Relaxed structures: Os on ZnTe(110)

The contact is strained to fit the semiconductor's face, in one or more orientations, and the learned potential PET-MAD chose the terminations. DFT then relaxed each cell, with the semiconductor's middle held.

A periodic cell with two interfaces (Os128Te56Zn55), relaxed in r2SCAN:
239
Lattice="4.3237 6.1147 0 -12.9711 6.1147 0 1.2944 0.8416 47.4808" pbc="T T T"
Te -2.162 1.529 1.081
Zn -8.647 6.115 1.081
Zn -4.324 6.115 1.081
Zn 0 6.115 1.081
Zn 4.324 6.115 1.081
Te -10.809 7.643 1.081
Te -6.486 7.643 1.081
Te -2.162 7.643 1.081
Zn -2.162 3.057 3.243
Zn 2.162 3.057 3.243
Te -8.647 4.586 3.243
Te -4.324 4.586 3.243
Te 0 4.586 3.243
Zn -6.486 9.172 3.243
Zn -2.162 9.172 3.243
Te -8.647 10.701 3.243
Te -2.162 1.529 5.405
Zn -8.647 6.115 5.405
Zn -4.324 6.115 5.405
Zn 0 6.115 5.405
Zn 4.324 6.115 5.405
Te -10.809 7.643 5.405
Te -6.486 7.643 5.405
Te -2.162 7.643 5.405
Zn -2.17 3.075 7.53
Zn -6.466 9.202 7.537
Te -8.65 10.682 7.544
Zn 2.137 3.024 7.599
Te -8.622 4.599 7.589
Te -4.325 4.588 7.599
Te -0.018 4.598 7.553
Zn -2.152 9.103 7.639
Te -2.18 1.421 9.613
Zn -0.177 6.231 9.647
Zn 4.469 6.183 9.637
Zn -8.748 6.346 9.569
Te -6.386 7.569 9.66
Zn -4.117 6.123 9.771
Te -10.841 7.811 9.835
Te -2.179 7.833 9.921
Zn -2.243 3.352 11.287
Zn -6.447 9.388 11.472
Te 0.037 4.474 11.647
Te -8.737 10.53 11.635
Te -4.376 4.573 12.028
Te -8.84 4.998 12.026
Te 1.983 2.679 14.091
Zn -7.258 4.897 14.113
Zn -0.229 5.025 14.11
Zn -3.018 5.264 14.093
Zn -10.252 5.668 14.115
Te 2.279 7.05 14.07
Te -6.442 7.835 14.077
Te -2.16 8.103 14.062
Zn -8.548 11.096 14.104
Os 0.428 3.174 16.231
Os -6.066 6.186 16.224
Os -9.868 9.992 16.245
Os -2.319 2.393 16.277
Os -4.181 4.293 16.29
Os -1.547 5.01 16.263
Os -8.809 5.417 16.288
Os 1.223 5.853 16.253
Os 3.866 6.565 16.265
Os -3.352 6.982 16.251
Os -10.652 7.321 16.272
Os -0.683 7.779 16.283
Os -7.958 8.101 16.279
Os -5.313 8.868 16.274
Os -2.575 9.632 16.278
Os -7.148 10.83 16.251
Os -0.742 2.039 18.334
Os 1.938 2.785 18.346
Os 0.05 4.691 18.348
Os 2.75 5.443 18.334
Os -1.835 6.602 18.345
Os -6.424 7.746 18.35
Os -8.319 9.667 18.344
Os -5.333 3.173 18.357
Os -2.657 3.935 18.375
Os -7.244 5.083 18.358
Os -4.543 5.833 18.352
Os -11.84 6.214 18.355
Os -9.125 6.98 18.361
Os 0.867 7.369 18.356
Os -3.738 8.504 18.352
Os -5.609 10.43 18.365
Os -2.289 2.398 20.488
Os 0.408 3.161 20.496
Os -4.189 4.309 20.503
Os -1.478 5.075 20.491
Os -8.782 5.45 20.505
Os 1.215 5.828 20.495
Os -6.077 6.22 20.496
Os 3.914 6.597 20.488
Os -3.375 6.977 20.497
Os -10.675 7.365 20.487
Os -0.669 7.747 20.496
Os -7.966 8.13 20.498
Os -5.269 8.89 20.494
Os -2.566 9.654 20.491
Os -9.859 10.039 20.486
Os -7.163 10.798 20.488
Os 2.751 5.457 22.649
Os -0.76 2.017 22.652
Os 1.943 2.781 22.658
Os -2.65 3.927 22.657
Os 0.049 4.692 22.658
Os -7.246 5.075 22.656
Os -4.543 5.842 22.654
Os -1.841 6.603 22.651
Os -9.138 6.988 22.651
Os 0.863 7.366 22.654
Os -6.439 7.748 22.659
Os -3.733 8.513 22.655
Os -1.033 9.275 22.654
Os -8.328 9.658 22.658
Os -5.628 10.424 22.654
Os -7.517 12.334 22.652
Os -2.303 2.384 24.79
Os 0.401 3.147 24.797
Os 3.101 3.913 24.793
Os -4.193 4.296 24.792
Os -1.494 5.057 24.793
Os -8.789 5.441 24.796
Os 1.21 5.822 24.793
Os -6.089 6.204 24.793
Os 3.912 6.584 24.795
Os -3.385 6.97 24.794
Os -10.682 7.351 24.793
Os -0.684 7.729 24.795
Os -7.979 8.115 24.798
Os -5.276 8.88 24.791
Os -2.576 9.646 24.791
Os -7.169 10.794 24.789
Os 2.744 5.441 26.947
Os -4.556 5.824 26.949
Os -1.858 6.587 26.946
Os 0.859 7.356 26.948
Os -1.034 9.268 26.941
Os -0.772 2.005 26.951
Os 1.934 2.772 26.96
Os -2.659 3.916 26.957
Os 0.034 4.675 26.957
Os -7.261 5.064 26.959
Os -9.144 6.975 26.96
Os -6.442 7.742 26.956
Os -3.75 8.497 26.952
Os -8.339 9.647 26.961
Os -5.635 10.414 26.95
Os -7.527 12.322 26.962
Os -2.304 2.383 29.108
Os 0.382 3.14 29.094
Os 3.091 3.903 29.1
Os -4.214 4.283 29.088
Os -1.498 5.058 29.107
Os -8.816 5.425 29.111
Os 1.207 5.814 29.078
Os -6.085 6.202 29.093
Os 3.894 6.588 29.096
Os -3.393 6.97 29.089
Os -10.687 7.356 29.096
Os -0.684 7.735 29.07
Os -7.98 8.127 29.114
Os -5.278 8.885 29.095
Os -2.575 9.629 29.062
Os -7.171 10.791 29.095
Os -0.739 2.044 31.174
Os 1.929 2.752 31.201
Os -2.666 3.916 31.211
Os 0.077 4.696 31.192
Os -7.228 5.063 31.158
Os 2.72 5.462 31.17
Os -4.521 5.838 31.155
Os -1.869 6.619 31.161
Os -9.103 7.002 31.18
Os 0.845 7.357 31.182
Os -6.448 7.712 31.194
Os -3.708 8.542 31.18
Os -1.026 9.263 31.152
Os -8.325 9.699 31.198
Os -5.666 10.413 31.196
Os -7.545 12.361 31.19
Zn -1.097 3.645 33.342
Te -7.551 6.534 33.337
Zn 0.339 8.66 33.335
Zn -5.076 8.787 33.297
Zn -2.474 9.52 33.284
Zn 0.838 1.736 33.402
Te -3.054 5.709 33.396
Te 1.246 5.795 33.391
Zn -9.67 9.041 33.36
Te -7.21 10.883 33.396
Te -0.845 2.208 35.419
Te -1.153 8.878 35.472
Te -9.782 8.415 35.831
Te -5.189 8.488 35.855
Zn -2.995 7.066 35.99
Zn -7.505 7.331 36.179
Te 1.288 5.591 37.555
Te -7.413 11.675 37.625
Zn -0.539 3.774 37.673
Zn 3.415 4.107 37.848
Te -2.873 5.286 37.807
Zn -5.174 4.036 37.881
Te -7.394 5.434 37.909
Zn -5.36 10.212 37.996
Zn 1.322 6.856 39.831
Te -0.864 2.35 39.89
Zn -11.693 6.897 39.87
Zn -2.991 6.946 39.924
Te -9.568 8.521 39.912
Te -5.176 8.459 39.938
Te -0.838 8.473 39.899
Zn -7.408 7.05 40.016
Zn -5.191 3.899 42.076
Zn -0.867 3.899 42.076
Te -7.353 5.428 42.076
Te -3.029 5.428 42.076
Te 1.294 5.428 42.076
Zn -9.515 10.014 42.076
Zn -5.191 10.014 42.076
Te -7.353 11.542 42.076
Te -0.867 2.37 44.238
Zn -11.677 6.956 44.238
Zn -7.353 6.956 44.238
Zn -3.029 6.956 44.238
Zn 1.294 6.956 44.238
Te -9.515 8.485 44.238
Te -5.191 8.485 44.238
Te -0.867 8.485 44.238
Zn -5.191 3.899 46.4
Zn -0.867 3.899 46.4
Te -7.353 5.428 46.4
Te -3.029 5.428 46.4
Te 1.294 5.428 46.4
Zn -9.515 10.014 46.4
Zn -5.191 10.014 46.4
Te -7.353 11.542 46.4
